Relaxed crystal structures

Sr3Rh4Ga4 (I-43m), relaxed in r2SCAN:
{"group": "I-43m", "cell": {"a": 7.742}, "sites": [["Sr", "6b", 0, 0.5, 0.5], ["Rh", "8c", 0.1296, 0.1296, 0.1296], ["Ga", "8c", 0.3114, 0.3114, 0.3114]]}

Ca3RhGa3 (C2/m), relaxed in r2SCAN:
{"group": "C2/m", "cell": {"a": 10.788, "b": 4.436, "c": 14.677, "beta": 111.37}, "sites": [["Ca", "4i", 0.0265, 0, 0.3849], ["Ca", "4i", 0.1032, 0, 0.9236], ["Ca", "4i", 0.2546, 0, 0.2318], ["Rh", "4i", 0.2592, 0, 0.5885], ["Ga", "4i", 0.3514, 0, 0.4546], ["Ga", "4i", 0.396, 0, 0.9212], ["Ga", "4i", 0.4349, 0, 0.7572]]}

Y3RhGa3 (C2/m), relaxed in r2SCAN:
{"group": "C2/m", "cell": {"a": 10.854, "b": 4.272, "c": 14.098, "beta": 110.08}, "sites": [["Y", "4i", 0.0298, 0, 0.3822], ["Y", "4i", 0.1045, 0, 0.9225], ["Y", "4i", 0.2389, 0, 0.2353], ["Rh", "4i", 0.2547, 0, 0.5946], ["Ga", "4i", 0.3629, 0, 0.4594], ["Ga", "4i", 0.392, 0, 0.9235], ["Ga", "4i", 0.4645, 0, 0.7654]]}

SrGaGe (P63/mmc), relaxed in r2SCAN:
{"group": "P6_3/mmc", "cell": {"a": 4.256, "c": 19.039}, "sites": [["Sr", "2a", 0, 0, 0], ["Sr", "2b", 0, 0, 0.25], ["Ga", "4f", "1/3", "2/3", 0.1437], ["Ge", "4f", "1/3", "2/3", 0.6122]]}

Sr2Cd3Ga (Cm), relaxed in r2SCAN:
{"group": "Cm", "cell": {"a": 11.614, "b": 4.897, "c": 8.007, "beta": 133.33}, "sites": [["Sr", "2a", 0, 0, 0], ["Sr", "2a", 0.0859, 0, 0.5807], ["Cd", "2a", 0.3701, 0, 0.1695], ["Cd", "2a", 0.3927, 0, 0.5977], ["Cd", "2a", 0.7088, 0, 0.3902], ["Ga", "2a", 0.7084, 0, 0.0143]]}

RhCuGa2 (Cmme), relaxed in r2SCAN:
{"group": "Cmme", "cell": {"a": 5.092, "b": 8.175, "c": 5.157}, "sites": [["Rh", "4g", 0, 0.25, 0.3174], ["Cu", "4a", 0.25, 0, 0], ["Ga", "4b", 0.25, 0, 0.5], ["Ga", "4g", 0, 0.25, 0.8266]]}

RhCuGa2 (Fm-3m), relaxed in r2SCAN:
{"group": "Fm-3m", "cell": {"a": 5.989}, "sites": [["Rh", "4a", 0, 0, 0], ["Cu", "4b", 0.5, 0.5, 0.5], ["Ga", "8c", 0.25, 0.25, 0.25]]}

Ca3RhGa3 (Cmcm), relaxed in r2SCAN:
{"group": "Cmcm", "cell": {"a": 3.859, "b": 11.182, "c": 14.686}, "sites": [["Ca", "8f", 0, 0.3024, 0.0971], ["Ca", "4c", 0, 1.0026, 0.25], ["Rh", "4a", 0, 0, 0], ["Ga", "8f", 0, 0.5793, 0.0934], ["Ga", "4c", 0, 0.7164, 0.25]]}

Y3RhGa3 (Cmcm), relaxed in r2SCAN:
{"group": "Cmcm", "cell": {"a": 3.805, "b": 10.967, "c": 14.337}, "sites": [["Y", "8f", 0, 0.3164, 0.0949], ["Y", "4c", 0, 1.0117, 0.25], ["Rh", "4a", 0, 0, 0], ["Ga", "8f", 0, 0.5907, 0.1007], ["Ga", "4c", 0, 0.7363, 0.25]]}
